Relaxed structures: Cmcm ScGe(001) on Fm-3m Au(111)

3 cells of ScGe(001) on 8 of Au(111), with [310] along [2-31]; the film is strained by +0.1% and −3.3% in the plane and +1.9% along its normal. The learned potential PET-MAD placed the film on the substrate, for up to three pairs of terminations. DFT then relaxed up to 6 Å on each side of the interface, with the rest of the substrate held and the rest of the film rigid, and the same atoms of each slab alone.

The interface (40 Au, 21 Ge and 21 Sc atoms), relaxed in r2SCAN+rVV10:
82
Lattice="-1.4537 7.5535 0 -7.2684 -2.5178 0 0 0 38.4" pbc="T T F"
Au -7.267 -0.842 7.473
Au -4.359 -0.842 7.473
Au -5.813 1.676 7.473
Au -2.906 1.676 7.473
Au -7.267 4.194 7.473
Au -4.359 4.194 7.473
Au -1.452 4.194 7.473
Au -2.906 6.712 7.473
Au -5.814 -0.004 9.901
Au -2.907 -0.004 9.901
Au -7.268 2.514 9.901
Au -4.361 2.514 9.901
Au -1.454 2.514 9.901
Au -5.814 5.032 9.901
Au -2.907 5.032 9.901
Au -1.453 7.55 9.901
Au -5.815 -1.679 12.272
Au -7.268 0.839 12.272
Au -4.361 0.839 12.272
Au -1.454 0.839 12.272
Au -5.815 3.357 12.272
Au -2.907 3.357 12.272
Au -4.361 5.875 12.272
Au -1.454 5.875 12.272
Au -4.379 -0.822 14.516
Au -7.278 -0.845 14.632
Au -5.805 1.701 14.634
Au -2.867 1.67 14.608
Au -7.242 4.176 14.597
Au -4.264 4.19 14.586
Au -2.861 6.644 14.597
Au -1.422 4.188 14.826
Au -2.913 -0.099 16.849
Au -5.71 5.093 16.82
Au -5.815 0.005 16.952
Au -4.249 2.594 16.977
Au -1.451 7.45 16.964
Au -1.398 2.343 17.137
Au -7.069 2.586 17.128
Au -2.926 5.086 17.955
Ge -4.673 -0.592 19.223
Sc -1.767 0.082 19.317
Sc -7.151 0.815 19.323
Ge -2.805 2.742 19.287
Ge -8.09 3.647 19.282
Sc -5.275 4.087 19.316
Sc -6.097 -2.022 21.221
Sc -4.16 1.338 21.228
Sc -2.253 4.71 21.215
Ge -4.63 6.081 21.211
Ge -1.189 1.89 21.276
Ge -6.551 2.678 21.274
Ge -4.707 -0.585 23.131
Ge -2.79 2.794 23.148
Ge -8.126 3.621 23.146
Sc -1.768 -0.048 23.154
Sc -7.095 0.789 23.184
Sc -5.162 4.147 23.152
Sc -6.07 -2.031 25.081
Sc -4.132 1.326 25.081
Ge -1.188 1.848 25.083
Ge -6.518 2.688 25.083
Sc -2.194 4.683 25.081
Ge -4.58 6.045 25.083
Ge -4.656 -0.61 26.976
Sc -1.696 -0.09 26.97
Sc -7.026 0.75 26.97
Ge -2.718 2.747 26.976
Ge -8.048 3.586 26.976
Sc -5.088 4.107 26.97
Sc -5.998 -2.077 28.931
Sc -4.06 1.28 28.931
Ge -1.137 1.828 28.898
Ge -6.468 2.667 28.898
Sc -2.122 4.637 28.931
Ge -4.529 6.024 28.898
Sc -1.674 -0.098 30.753
Sc -7.004 0.742 30.753
Sc -5.066 4.099 30.753
Ge -4.411 -0.753 30.912
Ge -2.472 2.604 30.912
Ge -7.803 3.443 30.912

The strained slab of Cmcm ScGe(001) alone (21 Ge and 21 Sc atoms), relaxed in r2SCAN+rVV10:
42
Lattice="-1.4537 7.5535 0 -7.2684 -2.5178 0 0 0 25.6" pbc="T T F"
Ge -4.439 -0.733 6.937
Ge -2.501 2.624 6.937
Ge -7.831 3.464 6.937
Sc -1.7 -0.074 7.103
Sc -7.03 0.765 7.103
Sc -5.092 4.122 7.103
Sc -6.038 -2.046 8.928
Sc -4.1 1.311 8.929
Ge -1.189 1.868 8.949
Ge -6.52 2.707 8.949
Sc -2.162 4.668 8.929
Ge -4.582 6.064 8.949
Ge -4.722 -0.565 10.88
Sc -1.753 -0.047 10.895
Sc -7.084 0.793 10.895
Ge -2.784 2.792 10.88
Ge -8.114 3.632 10.88
Sc -5.145 4.15 10.895
Sc -6.095 -2.007 12.8
Sc -4.157 1.35 12.8
Ge -1.213 1.873 12.803
Ge -6.543 2.712 12.803
Sc -2.219 4.707 12.8
Ge -4.605 6.069 12.803
Ge -4.681 -0.586 14.695
Sc -1.721 -0.065 14.69
Sc -7.051 0.774 14.69
Ge -2.743 2.771 14.695
Ge -8.073 3.61 14.695
Sc -5.113 4.131 14.69
Ge -1.163 1.852 16.617
Ge -6.493 2.691 16.617
Ge -4.554 6.048 16.617
Sc -6.023 -2.053 16.65
Sc -4.085 1.304 16.65
Sc -2.147 4.661 16.65
Sc -1.699 -0.073 18.473
Sc -7.03 0.766 18.473
Sc -5.091 4.123 18.473
Ge -4.436 -0.729 18.631
Ge -2.498 2.628 18.631
Ge -7.828 3.467 18.631
